Relaxed point defects in BaGd2NiO5 (Immm)

Each is one defect in a periodic cell, named by the atoms that it adds and removes. Nearby atoms may have rearranged, and its site needn't be the most stable one. Unless it was free, the lattice is the bulk crystal's, which may come from another functional.

One O vacancy (Ba12Gd24Ni12O59), relaxed in r2SCAN+U:
107
Lattice="-5.6991 8.7343 5.7368 -5.6991 -8.7343 5.7368 -7.5988 0 22.9474" pbc="T T T"
Ba 0 0 0
Gd -1.857 0 3.442
O -3.794 -4.417 4.05
O -3.794 4.417 4.05
O -3.778 -1.396 4.06
O -3.778 1.396 4.06
O -5.699 -5.779 5.737
Ba -5.699 -2.909 5.737
O -5.699 0 5.737
Ni -3.769 0 5.736
Ba -5.699 2.909 5.737
O -5.699 5.779 5.737
O -3.779 -1.398 7.414
O -3.779 1.398 7.414
Gd -5.68 -5.819 8.068
Gd -5.697 0 8.053
Gd -5.68 5.819 8.068
Gd -7.608 -2.907 9.134
Gd -7.608 2.907 9.134
O -5.697 -4.306 9.784
O -9.529 -1.518 9.752
O -5.697 -1.509 9.769
O -9.529 1.518 9.752
O -5.697 1.509 9.769
O -5.697 4.306 9.784
Ba -7.577 -5.833 11.471
Ni -9.5 -2.917 11.458
O -7.601 -2.897 11.463
Ni -5.702 -2.912 11.465
Ba -7.602 0 11.459
Ba -3.799 0 11.474
Ni -9.5 2.917 11.458
O -7.601 2.897 11.463
Ni -5.702 2.912 11.465
Ba -7.577 5.833 11.471
O -9.507 -1.506 13.115
O -9.507 1.506 13.115
O -9.486 -4.315 13.168
O -5.724 -1.51 13.185
O -5.724 1.51 13.185
O -9.486 4.315 13.168
Gd -7.609 -2.913 13.798
Gd -7.609 2.913 13.798
Gd -9.497 0 14.838
Gd -9.488 -5.837 14.877
Gd -5.746 0 14.914
Gd -9.488 5.837 14.877
O -7.588 -4.424 15.53
O -11.309 -1.398 15.538
O -7.685 -1.398 15.531
O -11.309 1.398 15.538
O -7.685 1.398 15.531
O -7.588 4.424 15.53
O -9.499 -5.864 17.21
Ba -9.499 -2.933 17.211
O -13.227 0 17.211
Ni -11.189 0 17.206
Ni -7.808 0 17.215
O -5.77 0 17.21
Ba -9.499 2.933 17.211
O -9.499 5.864 17.21
O -11.409 -4.424 18.891
O -11.312 -1.398 18.89
O -7.688 -1.398 18.883
O -11.312 1.398 18.89
O -7.688 1.398 18.883
O -11.409 4.424 18.891
Gd -9.509 -5.837 19.544
Gd -13.251 0 19.507
Gd -9.509 5.837 19.544
Gd -9.5 0 19.583
Gd -11.389 -2.913 20.622
Gd -11.389 2.913 20.622
O -13.273 -1.51 21.236
O -13.273 1.51 21.236
O -9.511 -4.315 21.253
O -9.491 -1.506 21.305
O -9.491 1.506 21.305
O -9.511 4.315 21.253
Ba -11.42 -5.833 22.95
Ba -11.42 5.833 22.95
Ni -13.295 -2.913 22.956
O -11.397 -2.897 22.958
Ni -9.497 -2.916 22.963
Ba -11.394 0 22.962
Ni -13.295 2.913 22.956
O -11.397 2.897 22.958
Ni -9.497 2.916 22.963
O -13.3 -4.306 24.637
O -13.3 4.306 24.637
O -13.3 -1.509 24.652
O -9.468 -1.518 24.669
O -13.3 1.509 24.652
O -9.468 1.518 24.669
Gd -11.389 -2.907 25.287
Gd -11.389 2.907 25.287
Gd -13.317 -5.819 26.353
Gd -13.3 0 26.368
Gd -13.317 5.819 26.353
O -15.218 -1.398 27.007
O -15.218 1.398 27.007
Ni -15.228 0 28.684
O -15.203 -4.417 30.371
O -15.219 -1.396 30.361
O -15.219 1.396 30.361
O -15.203 4.417 30.371
Gd -17.14 0 30.978
